Relaxed surfaces of TaAu3Te4 (P-43m)

Miller indices refer to the conventional cell with roughly a = 6.3 Å. A slab's termination, or an adsorbate's site, needn't be the most stable one. Unless it was free, the lattice is the bulk crystal's, which may come from another functional.

A (100) slab (18 Au, 6 Ta and 24 Te atoms), relaxed in r2SCAN+rVV10:
48
Lattice="8.7828 0 0 0 8.7828 0 0 0 33.5312" pbc="T T F"
Au 0 0 7.83
Te 4.391 2.352 8.88
Te 4.391 6.431 8.88
Te 0 2.314 9.024
Te 0 6.469 9.024
Au 2.262 2.192 10.535
Au 6.52 2.192 10.535
Au 2.262 6.591 10.535
Au 6.52 6.591 10.535
Ta 0 0 10.608
Ta 4.391 4.391 10.583
Te 2.239 0 12.12
Te 6.544 0 12.12
Te 2.139 4.391 12.146
Te 6.644 4.391 12.146
Au 0 0 13.643
Au 4.391 4.391 13.649
Te 0 2.22 15.191
Te 4.391 2.171 15.19
Te 0 6.563 15.191
Te 4.391 6.612 15.19
Ta 0 0 16.767
Au 2.197 2.194 16.766
Au 6.586 2.194 16.766
Ta 4.391 4.391 16.765
Au 2.197 6.588 16.766
Au 6.586 6.588 16.766
Te 2.22 0 18.341
Te 6.563 0 18.341
Te 2.171 4.391 18.34
Te 6.611 4.391 18.34
Au 0 0 19.882
Au 4.391 4.391 19.888
Te 4.391 2.153 21.411
Te 0 2.252 21.385
Te 0 6.53 21.385
Te 4.391 6.63 21.411
Ta 0 0 22.948
Ta 4.391 4.391 22.924
Au 2.2 2.129 22.996
Au 6.583 2.129 22.996
Au 2.2 6.654 22.996
Au 6.583 6.654 22.996
Te 2.077 4.391 24.508
Te 6.705 4.391 24.508
Te 2.039 0 24.651
Te 6.743 0 24.651
Au 4.391 4.391 25.701

A (100) slab (9 Au, 3 Ta and 12 Te atoms), relaxed in r2SCAN+rVV10 with the first 11 atoms held:
24
Lattice="6.2104 0 0 0 6.2104 0 0 0 31.9996" pbc="T T F"
Au 0 0 12.129
Te 4.637 1.574 13.66
Te 1.574 4.637 13.66
Ta 0 0 15.234
Au 3.105 0 15.234
Au 0 3.105 15.234
Te 1.574 1.574 16.808
Te 4.637 4.637 16.808
Au 0 0 18.339
Te 4.637 1.574 19.871
Te 1.574 4.637 19.871
Te 4.783 1.428 7.415
Te 1.428 4.783 7.415
Au 3.105 0 9.003
Au 0 3.105 9.003
Ta 0 0 9.116
Te 1.603 1.603 10.641
Te 4.607 4.607 10.641
Ta 0 0 21.415
Au 3.105 0 21.451
Au 0 3.105 21.451
Te 1.638 1.638 23.041
Te 4.572 4.572 23.041
Au 0 0 24.229

A (111) slab (9 Au, 3 Ta and 12 Te atoms), relaxed in r2SCAN+rVV10 with the first 8 atoms held:
24
Lattice="8.7828 0 0 4.3914 7.6062 0 0 0 23.8639" pbc="T T F"
Au 4.391 0 11.036
Au 2.196 3.803 11.036
Au 6.587 3.803 11.036
Te 2.166 1.251 11.92
Te 6.617 1.251 11.92
Te 4.391 5.105 11.92
Te 8.783 5.071 11.968
Ta 4.391 2.535 12.828
Te 0 0 6.819
Au 8.783 2.371 7.92
Au 6.445 6.421 7.92
Au 11.121 6.421 7.92
Te 4.391 0.04 8.333
Te 2.23 3.783 8.333
Te 6.552 3.783 8.333
Ta 8.783 5.071 9.237
Au 2.296 1.326 14.572
Au 6.487 1.326 14.572
Au 4.391 4.955 14.572
Ta 0 0 15.034
Te 4.391 2.535 15.609
Te 8.783 2.431 15.996
Te 6.497 6.391 15.996
Te 11.069 6.391 15.996

A (110) slab (9 Au, 3 Ta and 12 Te atoms), relaxed in r2SCAN+rVV10:
24
Lattice="6.2104 0 0 0 8.7828 0 0 0 28.1337" pbc="T T F"
Te 1.475 4.198 7.472
Au 0.093 6.389 7.836
Te 4.753 2.219 9.521
Au 3.111 4.381 9.633
Ta 6.2 4.421 9.748
Te 4.533 6.729 9.739
Au 6.16 2.246 11.831
Te 1.556 0.048 11.851
Te 1.616 4.411 11.926
Au 0.017 6.596 11.853
Au 3.106 0.033 14.067
Ta 6.206 0.05 14.067
Te 4.635 2.265 14.067
Te 4.653 6.596 14.067
Te 1.616 4.411 16.208
Te 1.556 0.048 16.282
Au 6.16 2.246 16.303
Au 0.017 6.596 16.28
Ta 6.2 4.421 18.385
Te 4.533 6.729 18.394
Au 3.111 4.381 18.501
Te 4.753 2.219 18.613
Au 0.093 6.389 20.298
Te 1.475 4.198 20.661

A (311) slab (18 Au, 6 Ta and 24 Te atoms), relaxed in r2SCAN+rVV10 with the first 20 atoms held:
48
Lattice="8.7828 0 0 4.3914 14.5647 0 0 0 26.1857" pbc="T T F"
Te 2.225 4.625 11.195
Te 6.557 4.625 11.195
Te 8.783 11.899 11.246
Te 4.391 11.952 11.22
Au 4.391 0 11.682
Au 2.196 7.282 11.682
Au 6.587 7.282 11.682
Ta 8.783 5.296 12.618
Te 2.166 0.653 13.068
Te 6.617 0.653 13.068
Te 4.391 7.926 13.118
Te 8.783 7.98 13.093
Au 2.196 3.31 13.555
Au 6.587 3.31 13.555
Au 4.391 10.592 13.555
Ta 4.391 1.324 14.491
Te 6.617 11.246 14.94
Te 10.949 11.246 14.94
Te 4.391 4.008 14.965
Te 8.783 3.954 14.991
Te 6.707 12.663 7.379
Te 10.859 12.663 7.379
Te 8.783 2.13 7.956
Au 4.391 8.038 8.319
Au 2.061 0.554 8.364
Au 6.721 0.554 8.364
Ta 8.783 13.334 8.901
Te 6.71 8.651 9.343
Te 10.855 8.651 9.343
Te 4.391 1.457 9.394
Au 6.577 11.341 9.724
Au 10.989 11.341 9.724
Au 8.783 3.671 10.061
Ta 4.391 9.305 10.781
Au 8.783 6.561 15.381
Au 6.56 13.942 15.426
Au 11.006 13.942 15.426
Ta 4.391 12.05 16.344
Te 8.783 0.076 16.883
Ta 8.783 8.833 16.908
Te 8.783 14.412 16.918
Au 4.391 2.44 17.048
Te 6.673 7.315 17.123
Te 10.892 7.315 17.123
Au 6.58 10.45 17.529
Au 10.986 10.45 17.529
Te 4.391 11.227 18.87
Te 8.783 10.215 19.164
